LaCrB4 (Cmmm)

LaCrB4 was derived from ScCrB4 (Cmmm; itself a constructed crystal) by replacing Sc by La.

r2SCAN: meta-GGA DFT (VASP), gave the structure
PBEsol: plane-wave DFT (VASP), relaxed for itself
PET-OMat-S: machine-learned potential, relaxed for itself
OFR2: meta-GGA DFT (VASP), relaxed for itself

Computing times, on virtual CPUs of a shared Intel Xeon server
Method | k-points | One run
r2SCAN (VASP) | 5×5×9 | 6.1 min on 1 CPU
PBEsol (VASP) | 5×5×9 | 1.9 min on 2 CPUs
revTPSS (VASP) | 5×5×9 | 13 min on 1 CPU
OFR2 (VASP) | 5×5×9 | 22 min on 1 CPU
PET-OMat-S | n/a | under 1 s on 1 CPU
One run is the wall time to compute the 12-atom cell from scratch, at fixed geometry with those k-points, plus any analysis of its bands, orbitals and charges, which differs between methods.

The properties listed below are for a state with no moment on Cr. OFR2 is an orbital-free form of r2SCAN, made for metals, which takes the density's Laplacian in place of the kinetic energy density.

data_LaCrB4
_symmetry_space_group_name_H-M 'Cmmm'
_symmetry_Int_Tables_number 65
_cell_length_a 7.739
_cell_length_b 9.501
_cell_length_c 3.578
_cell_angle_alpha 90
_cell_angle_beta 90
_cell_angle_gamma 90
loop_
_atom_site_label
_atom_site_fract_x
_atom_site_fract_y
_atom_site_fract_z
B1 0.1731 0 0.5
B2 0 0.4081 0.5
B3 0.2866 0.1567 0.5
La1 0 0.1889 0
Cr1 0.3541 0 0

Property | Method and value
Formation energy (eV/atom) | r2SCAN gives −0.448, PBEsol gives −0.495, PET-OMat-S gives −0.457, OFR2 gives −0.501
Volume per atom (Å³) | r2SCAN gives 10.96, PBEsol gives 10.59, PET-OMat-S gives 10.84, OFR2 gives 10.79
Bulk modulus (GPa) | PET-OMat-S gives 176

It has no band gap in r2SCAN. r2SCAN in the program GPAW has no result, as it didn't converge within the allowed steps.

At 0 K, PET-OMat-S finds no imaginary vibration in a supercell of 24 atoms.